Relaxed crystal structures

CsPd2O3 (R-3m), relaxed in r2SCAN:
{"group": "R-3m", "cell": {"a": 6.207, "c": 20.236}, "sites": [["Cs", "6c", 0, 0, 0.1707], ["Pd", "3a", 0, 0, 0], ["Pd", "9e", 0.5, 0, 0], ["O", "18h", 0.1662, 0.8338, 0.7147]]}

Sr2BeO3 (C2/c), relaxed in r2SCAN:
{"group": "C2/c", "cell": {"a": 5.293, "b": 10.868, "c": 6.418, "beta": 107.24}, "sites": [["Sr", "4a", 0, 0, 0], ["Sr", "4e", 0, 0.3035, 0.25], ["Be", "4e", 0, 0.6826, 0.25], ["O", "4e", 0, 0.8268, 0.25], ["O", "8f", 0.199, 0.3825, 0.6529]]}

Sr2PdO3 (C2/c), relaxed in r2SCAN:
{"group": "C2/c", "cell": {"a": 13.465, "b": 3.558, "c": 7.923, "beta": 107.1}, "sites": [["Sr", "8f", 0.3522, 0.0253, 0.1763], ["Pd", "4a", 0, 0, 0], ["O", "4e", 0, 0.079, 0.25], ["O", "8f", 0.16, 0.0014, 0.08]]}
